Relaxed structures: P42/mnm GeO2(100) on F-43m TiPtGe(110)

2 cells of GeO2(100) on 1 of TiPtGe(110), with [010] along [1-10]; the film is strained by +3.2% and −4.6% in the plane and +0.9% along its normal. The learned potential PET-MAD placed the film on the substrate, for up to three pairs of terminations. DFT then relaxed up to 6 Å on each side of the interface, with the rest of the substrate held and the rest of the film rigid, and the same atoms of each slab alone.

The interface (27 Ge, 32 O, 11 Pt and 11 Ti atoms), relaxed in r2SCAN+rVV10:
81
Lattice="4.1981 0 0 0 5.937 0 0 0 53.76" pbc="T T F"
Ge 0.001 2.986 6.82
Ti 0.003 5.911 6.913
Pt 2.1 4.435 6.986
Ti 2.1 2.956 8.942
Ge 2.1 0.022 8.981
Pt 4.197 1.472 8.977
Pt 2.098 4.459 11.046
Ti 0.001 0.004 11.061
Ge 0 2.973 11.061
Ge 2.099 0 13.145
Pt 0 1.484 13.145
Ti 2.099 2.969 13.145
Ti 0 0 15.244
Ge 0 2.969 15.244
Pt 2.099 4.453 15.244
Ge 2.099 0 17.343
Pt 0 1.484 17.343
Ti 2.099 2.969 17.343
Ti 0 0 19.442
Ge 0 2.969 19.442
Pt 2.099 4.453 19.442
Ge 2.099 0 21.541
Pt 0 1.484 21.541
Ti 2.099 2.969 21.541
Ti 0.002 0.004 23.645
Ge 0.003 2.971 23.634
Pt 2.101 4.452 23.625
Ge 2.109 0.01 25.705
Ti 2.107 2.944 25.733
Pt 0.011 1.482 25.756
Ge 0.008 3.095 27.72
Pt 2.13 4.476 27.729
Ti 0.023 5.869 27.815
O 0.148 0.453 29.525
O 0.292 2.913 29.618
Ge 1.411 4.48 30.2
Ge 1.045 1.589 30.609
O 2.06 0.181 31.189
O 2.094 3.012 31.219
O 4.136 4.579 31.757
O 4.139 1.601 31.978
Ge 3.26 0.092 32.657
Ge 3.275 3.12 32.67
O 2.379 1.606 33.495
O 2.374 4.574 33.456
O 0.286 0.1 34.068
O 0.29 3.104 34.07
Ge 1.153 1.601 34.885
Ge 1.153 4.569 34.885
O 1.993 0.12 35.73
O 1.993 3.089 35.73
O 4.093 1.605 36.261
O 4.093 4.574 36.261
Ge 3.252 0.116 37.104
Ge 3.252 3.084 37.104
O 2.411 1.598 37.949
O 2.411 4.566 37.949
O 0.311 0.114 38.481
O 0.311 3.082 38.481
Ge 1.153 1.601 39.323
Ge 1.153 4.569 39.323
O 1.993 0.12 40.168
O 1.993 3.089 40.168
O 4.093 1.605 40.698
O 4.093 4.574 40.698
Ge 3.252 0.116 41.542
Ge 3.252 3.084 41.542
O 2.398 1.601 42.37
O 2.398 4.57 42.37
O 0.3 0.118 42.936
O 0.3 3.086 42.936
Ge 1.155 1.601 43.759
Ge 1.155 4.569 43.759
O 2.066 0.117 44.553
O 2.066 3.085 44.553
O 0.037 1.602 45.222
O 0.037 4.57 45.222
Ge 3.165 0.112 45.996
Ge 3.165 3.08 45.996
O 2.636 1.596 46.948
O 2.636 4.564 46.948

The strained slab of P42/mnm GeO2(100) alone (16 Ge and 32 O atoms), relaxed in r2SCAN+rVV10:
48
Lattice="4.1981 0 0 0 5.937 0 0 0 30.72" pbc="T T F"
O 0.548 0.075 6.626
O 0.549 3.043 6.626
Ge 1.078 1.56 7.578
Ge 1.077 4.529 7.577
O 2.147 0.085 8.352
O 2.147 3.053 8.352
O 4.176 1.568 9.021
O 4.176 4.536 9.022
Ge 3.265 0.083 9.815
Ge 3.264 3.052 9.816
O 2.41 1.569 10.638
O 2.41 4.537 10.639
O 0.309 0.084 11.204
O 0.31 3.052 11.204
Ge 1.164 1.567 12.031
Ge 1.164 4.535 12.031
O 2.005 0.087 12.876
O 2.005 3.055 12.876
O 4.104 1.571 13.407
O 4.104 4.54 13.407
Ge 3.264 0.082 14.25
Ge 3.264 3.05 14.25
O 2.423 1.564 15.095
O 2.423 4.532 15.095
O 0.323 0.08 15.627
O 0.323 3.049 15.627
Ge 1.164 1.567 16.469
Ge 1.164 4.535 16.469
O 2.005 0.087 17.314
O 2.005 3.055 17.314
O 4.104 1.571 17.844
O 4.104 4.54 17.844
Ge 3.264 0.082 18.688
Ge 3.264 3.05 18.688
O 2.409 1.567 19.516
O 2.409 4.536 19.516
O 0.311 0.084 20.081
O 0.311 3.052 20.081
Ge 1.166 1.567 20.905
Ge 1.166 4.535 20.905
O 2.077 0.083 21.699
O 2.077 3.051 21.699
O 0.049 1.568 22.368
O 0.049 4.537 22.368
Ge 3.177 0.078 23.142
Ge 3.177 3.046 23.142
O 2.648 1.562 24.094
O 2.648 4.53 24.094
